Relaxed structures from a DFT study of an adlayer of Me-amd on Si-terminated CoSi2(111)

They can include metastable forms and reference structures, such as a clean host or a free molecule. Learned potentials proposed many of the starting structures, and made any amorphous part.

A slab (C12Co48H27N6Si96), relaxed in rev-vdW-DF2 with the first 72 atoms held:
189
Lattice="13.1029 0 0 -6.5515 11.3475 0 0 0 30" pbc="T T F"
Si 4.368 0 6
Si 10.919 0 6
Si 1.092 1.891 6
Si 7.643 1.891 6
Si -2.184 3.783 6
Si 4.368 3.783 6
Si 1.092 5.674 6
Si 7.643 5.674 6
Si -2.184 7.565 6
Si 4.368 7.565 6
Si -5.46 9.456 6
Si 1.092 9.456 6
Co 2.184 0 6.772
Co 8.735 0 6.772
Co -1.092 1.891 6.772
Co 5.46 1.891 6.772
Co 2.184 3.783 6.772
Co 8.735 3.783 6.772
Co -1.092 5.674 6.772
Co 5.459 5.674 6.772
Co -4.368 7.565 6.772
Co 2.184 7.565 6.772
Co -1.092 9.456 6.772
Co 5.459 9.456 6.772
Si 0 0 7.544
Si 6.551 0 7.544
Si 3.276 1.891 7.544
Si 9.827 1.891 7.544
Si 0 3.783 7.544
Si 6.551 3.783 7.544
Si -3.276 5.674 7.544
Si 3.276 5.674 7.544
Si 0 7.565 7.544
Si 6.551 7.565 7.544
Si -3.276 9.456 7.544
Si 3.276 9.456 7.544
Si 2.184 0 9.088
Si 8.735 0 9.088
Si -1.092 1.891 9.088
Si 5.46 1.891 9.088
Si 2.184 3.783 9.088
Si 8.735 3.783 9.088
Si -1.092 5.674 9.088
Si 5.459 5.674 9.088
Si -4.368 7.565 9.088
Si 2.184 7.565 9.088
Si -1.092 9.456 9.088
Si 5.459 9.456 9.088
Co 0 0 9.861
Co 6.551 0 9.861
Co 3.276 1.891 9.861
Co 9.827 1.891 9.861
Co 0 3.783 9.861
Co 6.551 3.783 9.861
Co -3.276 5.674 9.861
Co 3.276 5.674 9.861
Co 0 7.565 9.861
Co 6.551 7.565 9.861
Co -3.276 9.456 9.861
Co 3.276 9.456 9.861
Si 4.368 0 10.633
Si 10.919 0 10.633
Si 1.092 1.891 10.633
Si 7.643 1.891 10.633
Si -2.184 3.783 10.633
Si 4.368 3.783 10.633
Si 1.092 5.674 10.633
Si 7.643 5.674 10.633
Si -2.184 7.565 10.633
Si 4.368 7.565 10.633
Si -5.46 9.456 10.633
Si 1.092 9.456 10.633
Si 6.527 -0.001 12.183
Si 13.098 0.002 12.182
Si 3.283 1.899 12.18
Si 9.834 1.881 12.178
Si 0.023 3.762 12.178
Si 6.555 3.772 12.182
Si 3.279 5.677 12.18
Si 9.81 5.67 12.174
Si 0.004 7.582 12.175
Si 6.563 7.59 12.188
Si 3.28 9.449 12.182
Si -3.279 9.461 12.178
Co 7.654 1.874 12.938
Co -2.169 3.782 12.91
Co 4.374 3.794 12.949
Co 1.088 5.681 12.915
Co -2.19 7.557 12.912
Co 4.378 7.557 12.947
Co 4.36 11.338 12.944
Co 4.336 0.001 12.976
Co 1.111 1.86 12.975
Co 7.618 5.683 12.957
Co -5.445 9.49 12.974
Co 1.103 9.476 12.957
Si 8.742 3.782 13.649
Si -1.09 1.889 13.694
Si 5.465 1.894 13.693
Si 2.185 3.789 13.674
Si -1.09 5.675 13.683
Si -4.366 7.566 13.698
Si 2.182 7.567 13.698
Si -1.096 9.449 13.668
Si 5.459 9.451 13.724
Si 2.19 0.008 13.835
Si 8.737 0.001 13.764
Si 5.454 5.67 13.773
Si -2.153 3.794 15.199
Si 1.071 5.68 15.205
Si -2.184 7.534 15.199
Si 4.377 7.526 15.236
Si 4.348 11.331 15.231
Si 4.329 0.021 15.311
Si 1.128 1.861 15.299
Si 7.672 1.868 15.251
Si 4.379 3.796 15.27
Si 7.605 5.67 15.262
Si -5.432 9.494 15.272
Si 1.093 9.487 15.262
Co 2.177 3.776 15.946
Co 8.751 3.788 15.913
Co -1.11 9.456 15.934
Co -1.068 1.885 15.993
Co 5.488 1.896 15.971
Co -1.09 5.671 16.004
Co 8.716 7.549 16.006
Co 2.17 7.587 16.003
Co 5.452 9.425 16.046
Co 8.764 0.03 16.156
Co 5.413 5.666 16.167
Co -4.363 11.334 16.375
Si 9.877 1.996 16.59
Si -3.265 5.665 16.642
Si 3.149 5.663 16.619
Si -0.02 7.565 16.646
Si -3.212 9.333 16.63
Si 6.452 11.341 16.608
Si 6.542 0.019 16.688
Si 3.329 1.951 16.734
Si 0.007 3.796 16.666
Si 6.569 3.758 16.678
Si 6.592 7.59 16.691
Si 3.284 9.395 16.678
N 2.58 10.571 18.038
N 5.923 6.373 18.054
H 11.058 0.026 18.36
N 6.986 4.322 18.441
H 4.28 7.652 18.355
H -5.434 9.433 18.403
N 0.276 10.702 18.445
N -4.478 11.303 18.401
N 3.194 1.959 18.554
H 4.266 3.735 18.586
C 6.802 5.57 18.802
C 1.445 10.214 18.789
H 7.681 2.406 18.861
H -1.738 11.021 18.865
C 3.605 11.145 18.944
C 4.927 6.999 18.956
C -5.099 10.192 19.121
C 2.545 0.945 19.152
C 3.77 3.066 19.302
C 7.753 3.413 19.297
H 8.816 3.693 19.339
C -0.889 10.487 19.309
H 9.779 0.731 19.396
H 4.305 6.222 19.432
H -1.153 9.421 19.377
H 5.409 7.616 19.734
H 3.886 10.437 19.742
H -5.984 10.516 19.7
H 2.998 3.655 19.828
H 0.844 8.454 19.824
H -4.385 9.706 19.813
H 8.601 5.885 19.9
C 1.577 9.27 19.947
H 4.53 2.722 20.026
C 7.534 6.149 19.978
H 7.453 7.242 19.985
H 2.577 8.824 19.975
H 7.328 3.404 20.315
H -0.687 10.886 20.318
C 2.375 0.93 20.649
H 1.307 0.866 20.909
H 7.161 5.758 20.939
H 1.375 9.758 20.915
H 2.865 0.049 21.091
H 2.788 1.826 21.118

A slab (C12Co48H27N6Si96), relaxed in rev-vdW-DF2 with the first 72 atoms held:
189
Lattice="13.1029 0 0 -6.5515 11.3475 0 0 0 30" pbc="T T F"
Si 4.368 0 6
Si 10.919 0 6
Si 1.092 1.891 6
Si 7.643 1.891 6
Si -2.184 3.783 6
Si 4.368 3.783 6
Si 1.092 5.674 6
Si 7.643 5.674 6
Si -2.184 7.565 6
Si 4.368 7.565 6
Si -5.46 9.456 6
Si 1.092 9.456 6
Co 2.184 0 6.772
Co 8.735 0 6.772
Co -1.092 1.891 6.772
Co 5.46 1.891 6.772
Co 2.184 3.783 6.772
Co 8.735 3.783 6.772
Co -1.092 5.674 6.772
Co 5.459 5.674 6.772
Co -4.368 7.565 6.772
Co 2.184 7.565 6.772
Co -1.092 9.456 6.772
Co 5.459 9.456 6.772
Si 0 0 7.544
Si 6.551 0 7.544
Si 3.276 1.891 7.544
Si 9.827 1.891 7.544
Si 0 3.783 7.544
Si 6.551 3.783 7.544
Si -3.276 5.674 7.544
Si 3.276 5.674 7.544
Si 0 7.565 7.544
Si 6.551 7.565 7.544
Si -3.276 9.456 7.544
Si 3.276 9.456 7.544
Si 2.184 0 9.088
Si 8.735 0 9.088
Si -1.092 1.891 9.088
Si 5.46 1.891 9.088
Si 2.184 3.783 9.088
Si 8.735 3.783 9.088
Si -1.092 5.674 9.088
Si 5.459 5.674 9.088
Si -4.368 7.565 9.088
Si 2.184 7.565 9.088
Si -1.092 9.456 9.088
Si 5.459 9.456 9.088
Co 0 0 9.861
Co 6.551 0 9.861
Co 3.276 1.891 9.861
Co 9.827 1.891 9.861
Co 0 3.783 9.861
Co 6.551 3.783 9.861
Co -3.276 5.674 9.861
Co 3.276 5.674 9.861
Co 0 7.565 9.861
Co 6.551 7.565 9.861
Co -3.276 9.456 9.861
Co 3.276 9.456 9.861
Si 4.368 0 10.633
Si 10.919 0 10.633
Si 1.092 1.891 10.633
Si 7.643 1.891 10.633
Si -2.184 3.783 10.633
Si 4.368 3.783 10.633
Si 1.092 5.674 10.633
Si 7.643 5.674 10.633
Si -2.184 7.565 10.633
Si 4.368 7.565 10.633
Si -5.46 9.456 10.633
Si 1.092 9.456 10.633
Si 0.009 0.003 12.18
Si 6.555 0.003 12.179
Si 3.275 1.9 12.177
Si 9.843 1.886 12.182
Si 0.004 3.795 12.182
Si 6.538 3.78 12.178
Si 3.262 5.689 12.191
Si 9.824 5.677 12.176
Si 0.002 7.551 12.183
Si 6.548 7.573 12.181
Si -3.288 9.442 12.187
Si 3.282 9.456 12.179
Co 4.355 0.004 12.917
Co 1.104 1.905 12.938
Co 7.656 1.895 12.928
Co -2.184 3.802 12.938
Co 7.64 5.672 12.918
Co 1.098 9.449 12.923
Co 4.347 3.795 12.952
Co 1.085 5.671 12.982
Co -2.18 7.546 12.96
Co 4.369 7.58 12.95
Co 7.629 9.46 12.96
Co 4.379 11.326 12.963
Si -1.09 1.897 13.647
Si 2.181 0.003 13.714
Si 8.739 0.001 13.706
Si 5.46 1.894 13.665
Si 8.734 3.788 13.703
Si 5.452 5.68 13.694
Si 2.183 7.57 13.738
Si 8.729 7.562 13.698
Si -1.095 9.457 13.653
Si 2.182 3.79 13.768
Si -1.089 5.67 13.781
Si 5.469 9.451 13.787
Si 4.359 0.007 15.223
Si 1.122 1.896 15.234
Si 7.659 1.895 15.232
Si 10.896 3.79 15.231
Si 7.61 5.66 15.195
Si 4.369 7.601 15.246
Si 1.078 9.469 15.215
Si 4.352 3.778 15.256
Si 1.087 5.693 15.288
Si -2.161 7.551 15.267
Si 7.631 9.458 15.279
Si 4.379 11.294 15.272
Co 5.474 1.888 15.94
Co 12.008 1.873 15.904
Co -1.094 9.481 15.924
Co 2.179 0.019 16.033
Co 8.744 3.807 16.032
Co 5.439 5.669 15.998
Co -4.344 7.568 16.001
Co 2.202 11.34 16.023
Co 2.169 3.784 16.144
Co 2.184 7.582 16.065
Co -1.081 5.646 16.176
Co 5.475 9.411 16.192
Si -0.038 3.682 16.539
Si 6.561 0.013 16.619
Si 9.828 1.885 16.626
Si 6.629 7.471 16.632
Si -3.265 9.485 16.648
Si 0.015 0.012 16.702
Si 3.29 1.873 16.698
Si 6.56 3.782 16.657
Si 3.32 5.729 16.687
Si 9.74 5.709 16.693
Si -0.005 7.608 16.694
Si 3.188 9.476 16.753
N 2.669 4.51 18.034
N -1.971 5.73 18.053
N 4.629 9.493 18.076
H 10.824 3.666 18.331
H 0.986 5.733 18.322
H 4.337 7.429 18.362
N 12.447 0.075 18.469
N 3.696 2.449 18.464
N -0.72 7.67 18.456
C 3.544 3.71 18.794
C -1.712 6.883 18.809
C 4.908 10.639 18.835
H 4.404 0.541 18.895
H 0.64 1.657 18.859
C -2.082 4.552 18.949
C 1.652 5.107 18.928
H 0.568 9.254 18.875
C 4.605 8.308 18.965
C -0.222 1.17 19.337
C 4.468 1.55 19.325
C -0.321 8.783 19.32
H 5.529 1.84 19.366
H 1.065 4.306 19.412
H 5.605 8.149 19.405
H -1.11 9.546 19.39
H -1.014 1.921 19.472
H -1.141 4.413 19.506
H 10.185 4.653 19.66
H 2.108 5.746 19.705
H 5.378 4.097 19.798
H 3.855 8.412 19.769
C 4.305 4.309 19.939
H -2.875 8.289 19.906
H 10.333 0.681 19.999
H 4.175 5.396 19.971
H -3.505 6.628 19.963
C -2.588 7.227 19.977
H 3.149 10.368 20.036
C 4.068 10.966 20.036
H 0.08 0.774 20.321
H 4.042 1.545 20.342
H -0.077 8.409 20.328
H 4.006 3.883 20.912
H -2.079 7.082 20.945
H 4.605 10.795 20.985

A slab (C16Co48H36N8Si96), relaxed in rev-vdW-DF2 with the first 72 atoms held:
204
Lattice="13.1029 0 0 -6.5515 11.3475 0 0 0 30" pbc="T T F"
Si 4.368 0 6
Si 10.919 0 6
Si 1.092 1.891 6
Si 7.643 1.891 6
Si -2.184 3.783 6
Si 4.368 3.783 6
Si 1.092 5.674 6
Si 7.643 5.674 6
Si -2.184 7.565 6
Si 4.368 7.565 6
Si -5.46 9.456 6
Si 1.092 9.456 6
Co 2.184 0 6.772
Co 8.735 0 6.772
Co -1.092 1.891 6.772
Co 5.46 1.891 6.772
Co 2.184 3.783 6.772
Co 8.735 3.783 6.772
Co -1.092 5.674 6.772
Co 5.459 5.674 6.772
Co -4.368 7.565 6.772
Co 2.184 7.565 6.772
Co -1.092 9.456 6.772
Co 5.459 9.456 6.772
Si 0 0 7.544
Si 6.551 0 7.544
Si 3.276 1.891 7.544
Si 9.827 1.891 7.544
Si 0 3.783 7.544
Si 6.551 3.783 7.544
Si -3.276 5.674 7.544
Si 3.276 5.674 7.544
Si 0 7.565 7.544
Si 6.551 7.565 7.544
Si -3.276 9.456 7.544
Si 3.276 9.456 7.544
Si 2.184 0 9.088
Si 8.735 0 9.088
Si -1.092 1.891 9.088
Si 5.46 1.891 9.088
Si 2.184 3.783 9.088
Si 8.735 3.783 9.088
Si -1.092 5.674 9.088
Si 5.459 5.674 9.088
Si -4.368 7.565 9.088
Si 2.184 7.565 9.088
Si -1.092 9.456 9.088
Si 5.459 9.456 9.088
Co 0 0 9.861
Co 6.551 0 9.861
Co 3.276 1.891 9.861
Co 9.827 1.891 9.861
Co 0 3.783 9.861
Co 6.551 3.783 9.861
Co -3.276 5.674 9.861
Co 3.276 5.674 9.861
Co 0 7.565 9.861
Co 6.551 7.565 9.861
Co -3.276 9.456 9.861
Co 3.276 9.456 9.861
Si 4.368 0 10.633
Si 10.919 0 10.633
Si 1.092 1.891 10.633
Si 7.643 1.891 10.633
Si -2.184 3.783 10.633
Si 4.368 3.783 10.633
Si 1.092 5.674 10.633
Si 7.643 5.674 10.633
Si -2.184 7.565 10.633
Si 4.368 7.565 10.633
Si -5.46 9.456 10.633
Si 1.092 9.456 10.633
Si 0.003 0.001 12.176
Si 6.534 0.004 12.178
Si 3.286 1.9 12.176
Si 9.847 1.905 12.178
Si 0.022 3.772 12.171
Si 6.551 3.773 12.176
Si 3.25 5.675 12.182
Si 9.808 5.677 12.17
Si 0.006 7.579 12.173
Si 6.556 7.592 12.181
Si -3.266 9.442 12.181
Si 3.282 9.443 12.175
Co 7.661 1.88 12.934
Co -2.158 3.821 12.947
Co 4.37 3.796 12.943
Co 7.61 5.687 12.943
Co -2.174 7.534 12.946
Co 4.37 7.55 12.944
Co 1.109 9.475 12.945
Co 4.362 11.334 12.925
Co 4.342 -0.001 12.967
Co 1.114 1.867 12.97
Co 1.058 5.686 12.964
Co -5.441 9.486 12.966
Si -1.091 1.892 13.641
Si 8.738 3.791 13.637
Si 8.747 0.009 13.739
Si 5.469 1.897 13.681
Si 2.182 3.79 13.668
Si 2.18 7.568 13.703
Si 8.735 7.563 13.689
Si 5.458 9.446 13.707
Si -1.087 9.454 13.655
Si 2.196 0.004 13.812
Si -1.087 5.678 13.788
Si 5.442 5.666 13.759
Si 7.678 1.864 15.243
Si 7.571 5.667 15.229
Si -2.168 7.524 15.233
Si 4.377 7.518 15.229
Si 1.114 9.514 15.231
Si 4.359 11.312 15.204
Si 4.332 0.041 15.295
Si 1.145 1.84 15.296
Si -2.119 3.82 15.251
Si 4.377 3.789 15.261
Si 1.039 5.667 15.272
Si -5.435 9.493 15.255
Co -1.063 1.863 15.902
Co 2.172 3.762 15.935
Co 8.762 3.784 15.9
Co -1.108 9.473 15.921
Co 5.499 1.9 15.961
Co 2.174 7.582 16.016
Co 8.718 7.552 15.999
Co 5.457 9.408 16.034
Co 8.783 0.026 16.134
Co 5.408 5.66 16.165
Co -1.095 5.699 16.328
Co -4.356 11.338 16.374
Si 9.894 1.981 16.543
Si 3.156 5.639 16.613
Si 9.717 5.657 16.567
Si 0.045 7.68 16.595
Si -3.218 9.361 16.573
Si 6.457 11.331 16.578
Si 6.56 0.021 16.675
Si 3.338 1.953 16.743
Si 0.015 3.724 16.703
Si 6.582 3.76 16.662
Si 6.595 7.579 16.684
Si 3.298 9.396 16.663
N 2.631 10.595 18.029
N 5.881 6.346 18.07
H 11.116 0.046 18.302
N -1.259 5.752 18.346
H 4.244 7.645 18.311
H -2.155 7.654 18.343
N 6.975 4.306 18.432
H 7.626 9.448 18.385
N 0.329 10.736 18.44
N -4.355 11.223 18.406
N -0.216 3.708 18.521
H 0.555 1.787 18.596
N 3.326 1.871 18.576
H 4.246 3.729 18.621
H 7.679 2.39 18.822
C 6.724 5.534 18.832
C 1.503 10.269 18.797
H -1.699 10.976 18.805
C 4.898 7.028 18.943
C 3.676 11.169 18.907
C -0.827 4.753 19.105
C -1.842 6.884 19.059
C -4.984 10.107 19.11
C 2.772 0.798 19.169
C 0.166 2.539 19.292
C 3.951 2.944 19.332
C 7.75 3.392 19.271
H 8.815 3.672 19.297
C -0.822 10.572 19.323
H 9.861 0.759 19.364
H 4.276 6.282 19.469
H -2.736 6.595 19.642
H -1.021 9.516 19.554
H 5.384 7.692 19.678
H -4.244 9.497 19.666
H 3.979 10.466 19.702
H -0.7 2.086 19.808
H -1.114 7.337 19.758
H -5.755 10.455 19.824
H 4.859 2.605 19.863
H 0.904 8.578 19.948
H 0.948 2.774 20.033
H 7.411 7.168 20.041
H 2.642 8.93 20.035
C 1.648 9.389 20.005
H 3.254 3.398 20.059
C 7.332 6.074 20.096
H 8.341 5.662 20.235
H 7.341 3.364 20.295
H -0.655 11.125 20.264
C -1.006 4.791 20.601
C 2.806 0.652 20.67
H -2.071 4.888 20.864
H 1.479 9.934 20.949
H -0.494 5.667 21.03
H 6.739 5.814 20.99
H -3.328 11.022 20.955
H 1.788 0.693 21.09
H 3.406 1.434 21.145
H -0.613 3.895 21.089

A slab (C16Co48H36N8Si96), relaxed in rev-vdW-DF2 with the first 72 atoms held:
204
Lattice="13.1029 0 0 -6.5515 11.3475 0 0 0 30" pbc="T T F"
Si 4.368 0 6
Si 10.919 0 6
Si 1.092 1.891 6
Si 7.643 1.891 6
Si -2.184 3.783 6
Si 4.368 3.783 6
Si 1.092 5.674 6
Si 7.643 5.674 6
Si -2.184 7.565 6
Si 4.368 7.565 6
Si -5.46 9.456 6
Si 1.092 9.456 6
Co 2.184 0 6.772
Co 8.735 0 6.772
Co -1.092 1.891 6.772
Co 5.46 1.891 6.772
Co 2.184 3.783 6.772
Co 8.735 3.783 6.772
Co -1.092 5.674 6.772
Co 5.459 5.674 6.772
Co -4.368 7.565 6.772
Co 2.184 7.565 6.772
Co -1.092 9.456 6.772
Co 5.459 9.456 6.772
Si 0 0 7.544
Si 6.551 0 7.544
Si 3.276 1.891 7.544
Si 9.827 1.891 7.544
Si 0 3.783 7.544
Si 6.551 3.783 7.544
Si -3.276 5.674 7.544
Si 3.276 5.674 7.544
Si 0 7.565 7.544
Si 6.551 7.565 7.544
Si -3.276 9.456 7.544
Si 3.276 9.456 7.544
Si 2.184 0 9.088
Si 8.735 0 9.088
Si -1.092 1.891 9.088
Si 5.46 1.891 9.088
Si 2.184 3.783 9.088
Si 8.735 3.783 9.088
Si -1.092 5.674 9.088
Si 5.459 5.674 9.088
Si -4.368 7.565 9.088
Si 2.184 7.565 9.088
Si -1.092 9.456 9.088
Si 5.459 9.456 9.088
Co 0 0 9.861
Co 6.551 0 9.861
Co 3.276 1.891 9.861
Co 9.827 1.891 9.861
Co 0 3.783 9.861
Co 6.551 3.783 9.861
Co -3.276 5.674 9.861
Co 3.276 5.674 9.861
Co 0 7.565 9.861
Co 6.551 7.565 9.861
Co -3.276 9.456 9.861
Co 3.276 9.456 9.861
Si 4.368 0 10.633
Si 10.919 0 10.633
Si 1.092 1.891 10.633
Si 7.643 1.891 10.633
Si -2.184 3.783 10.633
Si 4.368 3.783 10.633
Si 1.092 5.674 10.633
Si 7.643 5.674 10.633
Si -2.184 7.565 10.633
Si 4.368 7.565 10.633
Si -5.46 9.456 10.633
Si 1.092 9.456 10.633
Si 6.535 0.007 12.175
Si 13.09 0 12.179
Si 3.282 1.898 12.172
Si 9.842 1.909 12.178
Si 0.02 3.772 12.17
Si 6.556 3.764 12.176
Si 3.252 5.675 12.179
Si 9.808 5.675 12.169
Si 0.011 7.59 12.174
Si 6.559 7.588 12.178
Si -3.266 9.442 12.178
Si 3.281 9.443 12.171
Co -2.16 3.821 12.947
Co 4.37 3.796 12.94
Co 7.613 5.681 12.942
Co -2.174 7.535 12.938
Co 4.374 7.549 12.934
Co 4.34 11.337 12.941
Co 1.108 1.867 12.967
Co 7.666 1.871 12.964
Co 1.057 5.688 12.958
Co -5.44 9.485 12.96
Co 1.117 9.489 12.958
Co -2.209 11.346 12.962
Si -1.095 1.894 13.643
Si 8.739 3.791 13.648
Si -1.088 9.455 13.647
Si 5.463 1.896 13.665
Si 2.179 3.789 13.66
Si 5.446 5.667 13.749
Si 2.183 7.568 13.69
Si 8.735 7.559 13.685
Si 5.46 9.446 13.692
Si 2.195 0.006 13.804
Si 8.74 0.009 13.789
Si -1.088 5.682 13.78
Si -2.114 3.831 15.247
Si 7.579 5.656 15.227
Si -2.172 7.526 15.225
Si 4.379 7.524 15.214
Si -5.421 9.495 15.246
Si 4.339 11.323 15.226
Si 4.33 0.041 15.291
Si 1.144 1.842 15.292
Si 7.67 1.838 15.291
Si 4.364 3.798 15.255
Si 1.032 5.669 15.264
Si 1.112 9.537 15.259
Co -1.064 1.865 15.906
Co 5.481 1.906 15.933
Co 2.159 3.772 15.926
Co 8.764 3.767 15.914
Co -1.11 9.475 15.909
Co 8.721 7.542 15.995
Co 2.171 7.577 15.992
Co 5.481 9.413 16.007
Co 5.408 5.665 16.151
Co 8.781 0.009 16.32
Co -1.096 5.716 16.318
Co -4.354 11.341 16.36
Si 9.917 1.992 16.559
Si 3.157 5.64 16.6
Si 9.721 5.649 16.579
Si 0.045 7.69 16.574
Si -3.223 9.36 16.565
Si 3.33 9.362 16.583
Si 6.461 11.334 16.568
Si 3.325 1.96 16.731
Si 0 3.731 16.71
Si 6.569 3.761 16.653
Si 6.598 7.579 16.67
Si -0.038 11.346 16.72
N 5.903 6.373 18.041
H 11.043 0.032 18.317
N -1.218 5.829 18.339
H -2.258 7.656 18.328
H 4.264 7.67 18.33
N 2.393 11.268 18.345
N 6.973 4.321 18.42
H 7.651 9.433 18.362
N -4.42 11.261 18.392
N -0.229 3.758 18.529
N 0.104 11.124 18.538
H 0.344 1.769 18.649
N 3.251 1.915 18.565
H 4.239 3.738 18.6
H -1.933 10.764 18.636
H 7.68 2.409 18.833
C 6.764 5.563 18.795
C 4.911 7.019 18.934
C 10.225 0.005 19.045
C -1.733 7.005 19.037
C -0.762 4.85 19.106
C -5.039 10.138 19.094
C 1.319 11.137 19.112
C 2.659 0.862 19.158
C 0.089 2.591 19.331
C 3.854 3 19.319
C 7.74 3.413 19.275
H 8.804 3.698 19.317
C -1.089 10.878 19.327
H 4.285 6.251 19.421
H -0.912 7.595 19.49
H 10.292 0.928 19.654
H 5.394 7.645 19.703
H -4.305 9.587 19.714
H -5.871 10.466 19.746
H 3.843 10.483 19.706
H -2.45 6.736 19.833
H -0.777 2.261 19.932
H 4.701 2.657 19.941
H -1.013 9.942 19.907
H 5.25 0.365 20.017
H 0.942 2.775 20.003
H 3.12 3.52 19.962
H 8.493 5.789 20.028
C 7.444 6.123 20.011
H 7.434 7.219 19.987
H 7.316 3.395 20.293
C -0.826 4.948 20.611
C 1.451 11.015 20.61
C 2.604 0.756 20.661
H -0.479 5.935 20.947
H 1.919 10.053 20.876
H 8.651 0.46 21.01
H 1.561 0.697 21.009
H -1.862 4.829 20.971
H 6.972 5.787 20.951
H -3.451 11.182 21.003
H -0.211 4.185 21.096
H 0.484 11.075 21.117
H 3.084 1.608 21.152

A slab (C16Co48H36N8Si96), relaxed in rev-vdW-DF2 with the first 72 atoms held:
204
Lattice="13.1029 0 0 -6.5515 11.3475 0 0 0 30" pbc="T T F"
Si 4.368 0 6
Si 10.919 0 6
Si 1.092 1.891 6
Si 7.643 1.891 6
Si -2.184 3.783 6
Si 4.368 3.783 6
Si 1.092 5.674 6
Si 7.643 5.674 6
Si -2.184 7.565 6
Si 4.368 7.565 6
Si -5.46 9.456 6
Si 1.092 9.456 6
Co 2.184 0 6.772
Co 8.735 0 6.772
Co -1.092 1.891 6.772
Co 5.46 1.891 6.772
Co 2.184 3.783 6.772
Co 8.735 3.783 6.772
Co -1.092 5.674 6.772
Co 5.459 5.674 6.772
Co -4.368 7.565 6.772
Co 2.184 7.565 6.772
Co -1.092 9.456 6.772
Co 5.459 9.456 6.772
Si 0 0 7.544
Si 6.551 0 7.544
Si 3.276 1.891 7.544
Si 9.827 1.891 7.544
Si 0 3.783 7.544
Si 6.551 3.783 7.544
Si -3.276 5.674 7.544
Si 3.276 5.674 7.544
Si 0 7.565 7.544
Si 6.551 7.565 7.544
Si -3.276 9.456 7.544
Si 3.276 9.456 7.544
Si 2.184 0 9.088
Si 8.735 0 9.088
Si -1.092 1.891 9.088
Si 5.46 1.891 9.088
Si 2.184 3.783 9.088
Si 8.735 3.783 9.088
Si -1.092 5.674 9.088
Si 5.459 5.674 9.088
Si -4.368 7.565 9.088
Si 2.184 7.565 9.088
Si -1.092 9.456 9.088
Si 5.459 9.456 9.088
Co 0 0 9.861
Co 6.551 0 9.861
Co 3.276 1.891 9.861
Co 9.827 1.891 9.861
Co 0 3.783 9.861
Co 6.551 3.783 9.861
Co -3.276 5.674 9.861
Co 3.276 5.674 9.861
Co 0 7.565 9.861
Co 6.551 7.565 9.861
Co -3.276 9.456 9.861
Co 3.276 9.456 9.861
Si 4.368 0 10.633
Si 10.919 0 10.633
Si 1.092 1.891 10.633
Si 7.643 1.891 10.633
Si -2.184 3.783 10.633
Si 4.368 3.783 10.633
Si 1.092 5.674 10.633
Si 7.643 5.674 10.633
Si -2.184 7.565 10.633
Si 4.368 7.565 10.633
Si -5.46 9.456 10.633
Si 1.092 9.456 10.633
Si 3.287 1.897 12.175
Si 9.838 1.897 12.175
Si 0.01 3.778 12.176
Si 6.562 3.779 12.176
Si 3.261 5.683 12.181
Si 9.813 5.683 12.181
Si -0.001 7.577 12.18
Si 6.551 7.577 12.18
Si -3.276 9.449 12.181
Si 3.276 9.449 12.181
Si -0.012 11.344 12.181
Si 6.539 11.344 12.181
Co 1.106 1.876 12.939
Co 7.657 1.876 12.938
Co -2.173 3.802 12.939
Co 4.379 3.802 12.939
Co -2.182 7.561 12.945
Co 4.369 7.561 12.945
Co -5.456 9.465 12.944
Co 1.096 9.465 12.944
Co 1.07 5.686 12.954
Co 7.622 5.686 12.954
Co -2.202 11.341 12.953
Co 4.35 11.341 12.953
Si -1.089 1.895 13.661
Si 5.462 1.895 13.661
Si 2.184 3.785 13.663
Si 8.736 3.785 13.663
Si -4.368 7.571 13.716
Si 2.184 7.571 13.716
Si -1.092 9.454 13.715
Si 5.46 9.454 13.715
Si -1.097 5.682 13.758
Si 5.455 5.682 13.758
Si -4.37 11.344 13.757
Si 2.182 11.344 13.757
Si 4.343 0.002 15.247
Si 10.894 0.002 15.248
Si 1.12 1.852 15.243
Si 7.671 1.852 15.243
Si -2.158 3.819 15.243
Si 4.394 3.82 15.243
Si 1.066 5.668 15.248
Si 7.618 5.668 15.248
Si -2.167 7.544 15.232
Si 4.385 7.545 15.232
Si -5.442 9.473 15.231
Si 1.109 9.473 15.231
Co -1.062 1.93 15.938
Co 5.49 1.93 15.938
Co 2.214 3.741 15.94
Co 8.765 3.741 15.94
Co -4.36 7.573 16.038
Co 2.192 7.573 16.038
Co -1.082 9.446 16.038
Co 5.469 9.446 16.038
Co -1.122 5.686 16.155
Co 5.429 5.687 16.154
Co -4.397 11.33 16.155
Co 2.154 11.33 16.155
Si 6.461 0.043 16.607
Si 13.013 0.043 16.608
Si 3.184 5.63 16.61
Si 9.735 5.63 16.61
Si 3.31 1.893 16.657
Si 9.862 1.894 16.658
Si 0.034 3.78 16.657
Si 6.586 3.78 16.657
Si 0.05 7.609 16.688
Si 6.601 7.609 16.689
Si -3.223 9.411 16.685
Si 3.328 9.411 16.685
N -0.655 6.397 18.055
N 5.896 6.397 18.055
N -3.927 10.617 18.054
N 2.624 10.617 18.054
H -2.324 7.65 18.339
H 4.228 7.652 18.339
H 0.954 9.364 18.337
H 7.506 9.364 18.338
N 3.667 1.333 18.444
N 10.218 1.333 18.445
N 0.39 4.335 18.445
N 6.942 4.336 18.444
C 3.48 0.083 18.809
C 10.031 0.083 18.809
H 1.195 2.453 18.826
H 7.748 2.454 18.826
H 4.47 3.216 18.827
H 11.021 3.215 18.828
C 0.201 5.585 18.811
C 6.753 5.585 18.811
C -1.651 7.028 18.946
C 4.899 7.027 18.946
C -4.923 9.986 18.945
C 1.627 9.986 18.945
C 4.453 2.221 19.296
C 11.004 2.221 19.297
C 1.178 3.447 19.296
C 7.729 3.448 19.296
H -1.061 1.872 19.39
H 5.492 1.873 19.387
H 2.216 3.797 19.386
H 8.767 3.798 19.389
H 4.297 6.247 19.447
H -5.522 10.767 19.449
H 1.028 10.767 19.448
H -2.251 6.248 19.451
H -1.176 7.671 19.708
H 5.373 7.668 19.71
H -4.449 9.343 19.707
H 2.101 9.343 19.707
H 1.979 5.902 19.947
H 8.531 5.905 19.946
H -1.289 11.108 19.935
H 5.261 11.108 19.938
C 0.906 6.147 20.011
C 7.458 6.148 20.011
H 0.809 7.238 20.045
H 7.36 7.238 20.045
H -2.464 9.778 20.044
H 4.087 9.777 20.043
C -2.363 10.868 20.007
C 4.187 10.867 20.008
H 4 2.288 20.301
H 10.549 2.288 20.302
H 0.725 3.379 20.301
H 7.275 3.379 20.3
H 0.526 5.728 20.959
H 7.079 5.728 20.958
H -2.735 11.292 20.955
H 3.813 11.289 20.956
